Relaxed structures: SrMg2Au

Films of SrMg2Au with (110) faces were cut to different thicknesses. Each has the bulk's composition, and bare surfaces. The in-plane lattice was held at the bulk's, and all atoms relaxed.

SrMg2Au (Cmcm), relaxed in r2SCAN+SOC:
{"group": "Cmcm", "cell": {"a": 4.422, "b": 11.369, "c": 8.292}, "sites": [["Au", "4c", 0, 0.2291, 0.25], ["Mg", "8f", 0, 0.3349, 0.5591], ["Sr", "4c", 0, 0.0525, 0.75]]}

The (110) surface of SrMg2Au (Cmcm), 4.1 Å film, relaxed in r2SCAN:
8
Lattice="8.3366 0 0 0 6.0999 0 0 0 15.7844" pbc="T T F"
Mg 4.658 4.699 6.496
Mg 7.847 4.699 6.496
Au 2.084 4.699 7.171
Sr 2.084 1.649 7.258
Sr 6.252 1.649 8.527
Au 6.252 4.699 8.614
Mg 0.49 4.699 9.289
Mg 3.679 4.699 9.289

The (110) surface of SrMg2Au (Cmcm), 4.1 Å film, relaxed in PBEsol:
8
Lattice="8.2993 0 0 0 5.9877 0 0 0 15.7844" pbc="T T F"
Mg 4.644 4.612 6.491
Mg 7.805 4.612 6.491
Au 2.075 4.612 7.156
Sr 2.075 1.618 7.316
Sr 6.224 1.618 8.469
Au 6.224 4.612 8.628
Mg 0.495 4.612 9.294
Mg 3.655 4.612 9.294

The (110) surface of SrMg2Au (Cmcm), 8.2 Å film, relaxed in r2SCAN:
16
Lattice="8.3366 0 0 0 6.0999 0 0 0 19.8784" pbc="T T F"
Mg 4.614 5.005 6.633
Mg 7.891 5.005 6.633
Au 2.084 4.188 7.179
Sr 6.252 2.083 7.634
Sr 2.084 1.129 8.006
Au 6.252 5.245 8.835
Mg 0.456 4.127 9.381
Mg 3.713 4.127 9.381
Mg 4.624 0.819 10.497
Mg 7.881 0.819 10.497
Au 2.084 5.8 11.043
Sr 6.252 3.816 11.872
Sr 2.084 2.863 12.244
Au 6.252 0.758 12.699
Mg 0.446 6.041 13.246
Mg 3.722 6.041 13.246

The (110) surface of SrMg2Au (Cmcm), 8.2 Å film, relaxed in PBEsol:
16
Lattice="8.2993 0 0 0 5.9877 0 0 0 19.8784" pbc="T T F"
Mg 4.583 4.932 6.628
Mg 7.865 4.932 6.628
Au 2.075 4.086 7.189
Sr 6.224 2.055 7.644
Sr 2.075 1.082 8.027
Au 6.224 5.14 8.845
Mg 0.448 4.011 9.399
Mg 3.702 4.011 9.399
Mg 4.598 0.844 10.48
Mg 7.851 0.844 10.48
Au 2.075 5.702 11.033
Sr 6.224 3.773 11.852
Sr 2.075 2.8 12.235
Au 6.224 0.769 12.69
Mg 0.434 5.91 13.25
Mg 3.716 5.91 13.25

The (110) surface of SrMg2Au (Cmcm), 12.3 Å film, relaxed in r2SCAN:
24
Lattice="8.3366 0 0 0 6.0999 0 0 0 23.9725" pbc="T T F"
Mg 4.615 5.059 6.577
Mg 7.89 5.059 6.577
Au 2.084 4.28 7.142
Sr 6.252 2.13 7.686
Sr 2.084 1.191 8.009
Au 6.252 5.275 8.785
Mg 0.481 4.171 9.343
Mg 3.688 4.171 9.343
Mg 4.647 0.774 10.609
Mg 7.858 0.774 10.609
Au 2.084 5.744 11.03
Sr 6.252 3.857 11.748
Sr 2.084 2.737 12.225
Au 6.252 0.85 12.943
Mg 0.478 5.82 13.364
Mg 3.69 5.82 13.364
Mg 4.649 2.423 14.629
Mg 7.856 2.423 14.629
Au 2.084 1.319 15.188
Sr 6.252 5.403 15.963
Sr 2.084 4.465 16.287
Au 6.252 2.315 16.831
Mg 0.447 1.535 17.396
Mg 3.721 1.535 17.396

The (110) surface of SrMg2Au (Cmcm), 12.3 Å film, relaxed in PBEsol:
24
Lattice="8.2993 0 0 0 5.9877 0 0 0 23.9725" pbc="T T F"
Mg 4.586 4.948 6.592
Mg 7.863 4.948 6.592
Au 2.075 4.13 7.177
Sr 6.224 2.07 7.694
Sr 2.075 1.104 8.049
Au 6.224 5.156 8.808
Mg 0.467 4.028 9.382
Mg 3.682 4.028 9.382
Mg 4.621 0.791 10.602
Mg 7.828 0.791 10.602
Au 2.075 5.627 11.036
Sr 6.224 3.808 11.741
Sr 2.075 2.665 12.231
Au 6.224 0.846 12.937
Mg 0.471 5.683 13.37
Mg 3.679 5.683 13.37
Mg 4.617 2.446 14.591
Mg 7.832 2.446 14.591
Au 2.075 1.317 15.165
Sr 6.224 5.369 15.923
Sr 2.075 4.403 16.278
Au 6.224 2.343 16.795
Mg 0.436 1.525 17.38
Mg 3.714 1.525 17.38

The (110) surface of SrMg2Au (Cmcm), 16.4 Å film, relaxed in r2SCAN:
32
Lattice="8.3366 0 0 0 6.0999 0 0 0 28.0665" pbc="T T F"
Mg 4.608 5.109 6.565
Mg 7.897 5.109 6.565
Au 2.084 4.332 7.128
Sr 6.252 2.161 7.683
Sr 2.084 1.243 7.975
Au 6.252 5.279 8.757
Mg 0.477 4.196 9.335
Mg 3.691 4.196 9.335
Mg 4.644 0.792 10.565
Mg 7.861 0.792 10.565
Au 2.084 5.785 10.988
Sr 6.252 3.882 11.758
Sr 2.084 2.773 12.22
Au 6.252 0.891 12.914
Mg 0.498 5.869 13.325
Mg 3.67 5.869 13.325
Mg 4.666 2.374 14.741
Mg 7.838 2.374 14.741
Au 2.084 1.252 15.152
Sr 6.252 5.47 15.846
Sr 2.084 4.361 16.308
Au 6.252 2.458 17.079
Mg 0.476 1.351 17.501
Mg 3.692 1.351 17.501
Mg 4.646 4.047 18.732
Mg 7.859 4.047 18.732
Au 2.084 2.964 19.31
Sr 6.252 0.901 20.092
Sr 2.084 6.082 20.383
Au 6.252 3.911 20.939
Mg 0.44 3.134 21.502
Mg 3.729 3.134 21.502

The (110) surface of SrMg2Au (Cmcm), 16.4 Å film, relaxed in PBEsol:
32
Lattice="8.2993 0 0 0 5.9877 0 0 0 28.0665" pbc="T T F"
Mg 4.581 4.974 6.605
Mg 7.868 4.974 6.605
Au 2.075 4.166 7.189
Sr 6.224 2.081 7.711
Sr 2.075 1.138 8.041
Au 6.224 5.141 8.803
Mg 0.462 4.032 9.396
Mg 3.687 4.032 9.396
Mg 4.616 0.793 10.581
Mg 7.833 0.793 10.581
Au 2.075 5.644 11.017
Sr 6.224 3.82 11.767
Sr 2.075 2.673 12.245
Au 6.224 0.872 12.922
Mg 0.483 5.697 13.356
Mg 3.666 5.697 13.356
Mg 4.633 2.394 14.71
Mg 7.816 2.394 14.71
Au 2.075 1.232 15.144
Sr 6.224 5.419 15.821
Sr 2.075 4.272 16.299
Au 6.224 2.447 17.05
Mg 0.466 1.31 17.485
Mg 3.683 1.31 17.485
Mg 4.612 4.06 18.67
Mg 7.837 4.06 18.67
Au 2.075 2.951 19.263
Sr 6.224 0.965 20.026
Sr 2.075 0.023 20.355
Au 6.224 3.925 20.878
Mg 0.431 3.117 21.462
Mg 3.719 3.117 21.462

The (110) surface of SrMg2Au (Cmcm), 16.4 Å film, relaxed in r2SCAN+SOC:
32
Lattice="8.2945 0 0 0 6.0984 0 0 0 28.0665" pbc="T T F"
Mg 4.576 5.136 6.576
Mg 7.866 5.136 6.576
Au 2.074 4.332 7.138
Sr 6.221 2.191 7.69
Sr 2.074 1.249 7.997
Au 6.221 5.313 8.758
Mg 0.474 4.216 9.338
Mg 3.673 4.216 9.338
Mg 4.624 0.8 10.573
Mg 7.818 0.8 10.573
Au 2.074 5.782 10.999
Sr 6.221 3.895 11.762
Sr 2.074 2.772 12.225
Au 6.221 0.903 12.909
Mg 0.495 5.876 13.327
Mg 3.652 5.876 13.327
Mg 4.643 2.365 14.74
Mg 7.799 2.365 14.74
Au 2.074 1.24 15.157
Sr 6.221 5.469 15.841
Sr 2.074 4.346 16.304
Au 6.221 2.459 17.068
Mg 0.477 1.343 17.493
Mg 3.67 1.343 17.493
Mg 4.622 4.025 18.729
Mg 7.82 4.025 18.729
Au 2.074 2.928 19.308
Sr 6.221 0.893 20.069
Sr 2.074 6.05 20.377
Au 6.221 3.91 20.928
Mg 0.429 3.105 21.49
Mg 3.718 3.105 21.49
